Relaxed surfaces of IrSc3Zn2 (P-3m1)

Miller indices refer to the conventional cell with roughly a = 4.6 Å, c = 5.7 Å. A slab's termination, or an adsorbate's site, needn't be the most stable one. Unless it was free, the lattice is the bulk crystal's, which may come from another functional.

A (0001) slab (3 Ir, 9 Sc and 6 Zn atoms), relaxed in r2SCAN with the first 8 atoms held:
18
Lattice="4.6248 0 0 -2.3124 4.0052 0 0 0 31.0221" pbc="T T F"
Sc 0 2.67 12.152
Zn 2.312 1.335 13.16
Sc 0 0 14.098
Zn 0 2.67 15.036
Sc 2.312 1.335 16.044
Ir 0 0 16.953
Sc 0 2.67 17.862
Zn 2.312 1.335 18.87
Zn 2.312 1.335 7.716
Zn 0 2.67 8.07
Sc 0 0 8.689
Sc 2.312 1.335 10.395
Ir 0 0 11.348
Sc 0 0 19.808
Zn 0 2.67 20.78
Sc 2.312 1.335 21.843
Ir 0 0 22.51
Sc 0 2.67 23.568

A (01-11) slab (10 Ir, 30 Sc and 20 Zn atoms), relaxed in r2SCAN:
60
Lattice="4.6248 0 0 0 13.9494 0 0 0 31.295" pbc="T T F"
Sc 0 1.977 7.585
Zn 2.312 3.793 8.093
Zn 0 11.096 8.215
Sc 0 5.549 8.436
Sc 2.312 12.816 8.384
Ir 0 0.055 9.292
Ir 2.312 6.876 9.305
Zn 2.312 10.112 9.384
Sc 0 8.48 9.572
Sc 2.312 1.561 9.782
Zn 0 3.185 10.083
Sc 0 11.53 10.733
Sc 2.312 4.684 10.762
Zn 0 6.202 11.226
Zn 2.312 13.12 11.213
Sc 2.312 7.865 11.715
Sc 0 0.815 11.883
Ir 2.312 2.306 12.439
Ir 0 9.273 12.394
Sc 0 3.831 12.941
Sc 2.312 10.763 12.895
Zn 2.312 5.452 13.434
Zn 0 12.342 13.448
Sc 0 6.943 13.954
Sc 2.312 13.887 14.012
Zn 0 1.523 14.629
Zn 2.312 8.463 14.563
Sc 2.312 3.103 15.078
Sc 0 10.065 15.085
Ir 0 4.6 15.647
Ir 2.312 11.575 15.647
Sc 2.312 6.097 16.217
Sc 0 13.084 16.21
Zn 2.312 0.737 16.732
Zn 0 7.677 16.666
Sc 0 2.257 17.341
Sc 2.312 9.262 17.283
Zn 0 10.807 17.847
Zn 2.312 3.748 17.861
Sc 0 5.369 18.354
Sc 2.312 12.386 18.4
Ir 2.312 6.894 18.856
Ir 0 13.876 18.901
Sc 0 8.385 19.411
Sc 2.312 1.335 19.58
Zn 0 2.998 20.069
Zn 2.312 10.029 20.082
Sc 2.312 4.516 20.533
Sc 0 11.619 20.562
Zn 0 6.015 21.212
Sc 2.312 7.639 21.513
Sc 0 0.72 21.723
Zn 2.312 13.037 21.911
Ir 2.312 2.324 21.99
Ir 0 9.145 22.003
Sc 0 3.651 22.859
Sc 2.312 10.334 22.911
Zn 0 12.054 23.08
Zn 2.312 5.407 23.202
Sc 0 7.223 23.71

A (01-12) slab (5 Ir, 15 Sc and 10 Zn atoms), relaxed in r2SCAN:
30
Lattice="4.6248 0 0 0 9.8373 0 0 0 24.2689" pbc="T T F"
Sc 0 5.055 7.349
Sc 0 8.118 7.438
Sc 0 1.582 7.498
Zn 2.312 9.787 7.498
Zn 2.312 3.314 7.571
Ir 2.312 6.563 7.794
Ir 0 0.018 9.72
Zn 0 3.323 9.677
Sc 2.312 1.604 9.849
Sc 2.312 4.91 9.849
Zn 0 6.528 9.783
Sc 2.312 8.215 9.8
Sc 0 1.662 12.07
Ir 2.312 3.261 12.134
Zn 2.312 6.539 12.111
Sc 0 8.18 12.134
Sc 0 4.86 12.199
Zn 2.312 9.821 12.158
Sc 2.312 1.613 14.42
Sc 2.312 4.919 14.42
Ir 0 6.505 14.549
Sc 2.312 8.145 14.468
Zn 0 9.832 14.486
Zn 0 3.2 14.592
Ir 2.312 9.797 16.475
Zn 2.312 3.209 16.698
Sc 0 4.941 16.77
Zn 2.312 6.574 16.771
Sc 0 8.243 16.831
Sc 0 1.468 16.92

A (10-10) slab (4 Ir, 12 Sc and 8 Zn atoms), relaxed in r2SCAN:
24
Lattice="4.6248 0 0 0 5.71 0 0 0 29.5858" pbc="T T F"
Zn 0 1.947 7.546
Sc 0 4.893 7.503
Sc 2.312 2.863 8.709
Ir 2.312 5.634 8.88
Sc 0 0.888 10.14
Zn 0 3.786 10.067
Zn 2.312 1.915 11.425
Sc 2.312 4.786 11.458
Sc 0 2.851 12.79
Ir 0 5.709 12.805
Sc 2.312 0.916 14.118
Zn 2.312 3.792 14.127
Zn 0 1.918 15.459
Sc 0 4.794 15.468
Ir 2.312 0.001 16.781
Sc 2.312 2.859 16.796
Sc 0 0.924 18.128
Zn 0 3.795 18.161
Sc 2.312 4.822 19.446
Zn 2.312 1.924 19.519
Ir 0 0.076 20.705
Sc 0 2.847 20.877
Zn 2.312 3.763 22.04
Sc 2.312 0.817 22.083

A (11-20) slab (5 Ir, 15 Sc and 10 Zn atoms), relaxed in r2SCAN:
30
Lattice="5.71 0 0 0 8.0104 0 0 0 24.1497" pbc="T T F"
Sc 2.855 0 7.346
Sc 4.898 2.567 7.394
Sc 0.812 5.443 7.394
Zn 2.013 2.763 7.48
Zn 3.697 5.248 7.48
Ir 0 0 7.774
Zn 3.802 1.349 9.68
Ir 0 4.005 9.678
Zn 1.908 6.661 9.68
Sc 0.932 1.339 9.794
Sc 2.855 4.005 9.782
Sc 4.778 6.671 9.794
Ir 0 0 12.075
Sc 2.855 0 12.075
Zn 1.944 2.675 12.075
Sc 4.8 2.666 12.075
Sc 0.91 5.344 12.075
Zn 3.766 5.335 12.075
Sc 0.932 1.339 14.356
Sc 2.855 4.005 14.367
Sc 4.778 6.671 14.356
Zn 3.802 1.349 14.469
Ir 0 4.005 14.472
Zn 1.908 6.661 14.469
Ir 0 0 16.376
Zn 2.013 2.763 16.67
Zn 3.697 5.248 16.67
Sc 2.855 0 16.803
Sc 4.898 2.567 16.756
Sc 0.812 5.443 16.756

A (10-12) slab (5 Ir, 15 Sc and 10 Zn atoms), relaxed in r2SCAN:
30
Lattice="4.6248 0 0 0 9.8373 0 0 0 25.8188" pbc="T T F"
Zn 0 6.872 7.26
Sc 2.312 9.049 7.486
Sc 0 1.717 8.291
Ir 2.312 6.707 8.493
Sc 2.312 4.052 8.981
Zn 0 8.824 9.011
Zn 2.312 1.168 9.599
Sc 0 6.01 9.828
Ir 0 3.298 10.472
Sc 2.312 8.288 10.644
Sc 0 0.609 11.369
Zn 2.312 5.553 11.413
Sc 2.312 2.742 11.999
Zn 0 7.706 12.183
Ir 2.312 0.053 12.909
Sc 0 4.972 12.909
Zn 0 2.238 13.635
Sc 2.312 7.201 13.82
Zn 2.312 4.391 14.406
Sc 0 9.334 14.449
Sc 2.312 1.655 15.175
Ir 0 6.645 15.347
Sc 0 3.933 15.991
Zn 2.312 8.775 16.22
Zn 0 1.119 16.808
Sc 2.312 5.891 16.838
Ir 2.312 3.236 17.326
Sc 0 8.226 17.527
Sc 2.312 0.894 18.333
Zn 0 3.071 18.559

A (02-21) slab (12 Ir, 36 Sc and 24 Zn atoms), relaxed in r2SCAN:
72
Lattice="4.6248 0 0 0 24.2041 0 0 0 26.2668" pbc="T T F"
Sc 0 5.544 7.484
Sc 2.312 17.837 7.546
Sc 0 21.064 7.491
Zn 0 2.728 8.425
Zn 2.312 15.019 8.438
Zn 2.312 22.688 8.428
Ir 2.312 6.505 8.622
Zn 0 10.816 8.677
Ir 0 18.793 8.698
Sc 0 0.028 9.287
Sc 2.312 3.951 9.252
Sc 0 8.004 9.32
Sc 0 16.103 9.333
Sc 2.312 12.388 9.36
Sc 2.312 20.137 9.51
Zn 2.312 9.571 9.709
Zn 0 5.334 10.245
Zn 0 21.564 10.25
Ir 2.312 1.262 10.33
Zn 2.312 17.457 10.305
Ir 0 13.464 10.491
Sc 0 2.571 11.208
Sc 2.312 6.775 11.184
Sc 0 10.749 11.24
Sc 2.312 14.759 11.337
Sc 2.312 22.877 11.271
Sc 0 18.842 11.372
Zn 2.312 4.014 12.048
Ir 0 8.013 12.144
Zn 0 24.148 12.143
Zn 2.312 12.116 12.156
Zn 0 16.104 12.192
Ir 2.312 20.142 12.28
Sc 2.312 9.347 13.026
Sc 2.312 1.338 13.094
Sc 0 5.333 13.071
Sc 0 13.445 13.241
Sc 2.312 17.46 13.196
Sc 0 21.454 13.173
Ir 0 2.651 13.987
Zn 2.312 6.689 14.075
Zn 0 10.677 14.11
Ir 2.312 14.78 14.123
Zn 2.312 22.849 14.123
Zn 0 18.779 14.218
Sc 2.312 3.95 14.895
Sc 0 8.033 14.929
Sc 2.312 12.043 15.027
Sc 0 24.12 14.995
Sc 0 16.017 15.083
Sc 2.312 20.222 15.059
Ir 2.312 9.328 15.776
Ir 0 21.531 15.936
Zn 2.312 1.229 16.017
Zn 0 5.336 15.962
Zn 2.312 17.458 16.022
Zn 0 13.221 16.558
Sc 0 2.656 16.757
Sc 2.312 6.69 16.934
Sc 0 10.405 16.907
Sc 2.312 14.788 16.947
Sc 0 18.842 17.015
Sc 2.312 22.765 16.98
Ir 2.312 3.999 17.569
Zn 2.312 11.977 17.59
Ir 0 16.287 17.645
Zn 0 0.105 17.838
Zn 0 7.774 17.829
Zn 2.312 20.065 17.842
Sc 0 4.956 18.721
Sc 2.312 1.728 18.776
Sc 2.312 17.248 18.783

A (12-32) slab (8 Ir, 24 Sc and 16 Zn atoms), relaxed in r2SCAN:
48
Lattice="7.348 0 0 1.5263 10.7625 0 0 0 24.3022" pbc="T T F"
Sc 5.434 1.945 7.477
Sc 7.832 5.168 7.454
Zn 5.973 7.234 7.513
Zn 2.926 3.439 7.578
Sc 3.618 8.963 7.591
Ir 0.046 0.126 7.915
Zn 2.961 0.737 8.386
Zn 1.382 7.59 8.6
Sc 3.783 5.924 8.674
Sc 6.675 9.622 8.731
Sc 0.757 2.367 8.998
Ir 5.936 4.112 8.972
Zn 1.506 4.865 10.057
Ir 4.464 8.312 10.1
Zn 5.881 1.168 10.196
Sc 3.722 2.926 10.17
Sc 6.59 6.541 10.158
Sc 2.316 10.153 10.183
Zn 4.391 5.391 11.424
Sc 2.245 7.205 11.42
Zn 7.351 8.958 11.406
Sc 6.647 3.59 11.544
Sc 5.142 10.727 11.454
Ir 1.454 1.75 11.577
Ir 7.349 5.993 12.725
Sc 2.157 4.153 12.758
Sc 5.188 7.779 12.849
Sc 6.558 0.538 12.882
Zn 4.413 2.352 12.878
Zn 2.978 9.548 12.896
Sc 2.213 1.202 14.145
Sc 5.081 4.817 14.133
Zn 2.923 6.576 14.106
Sc 8.013 8.352 14.119
Zn 7.298 2.878 14.245
Ir 5.866 10.193 14.202
Ir 2.867 3.631 15.33
Sc 8.046 5.376 15.304
Sc 5.021 1.819 15.628
Sc 3.655 8.884 15.572
Zn 0.074 0.153 15.703
Zn 5.842 7.006 15.916
Ir 1.409 7.617 16.387
Zn 5.878 4.304 16.724
Sc 6.712 9.543 16.711
Zn 2.83 0.509 16.789
Sc 0.972 2.575 16.848
Sc 3.369 5.798 16.825
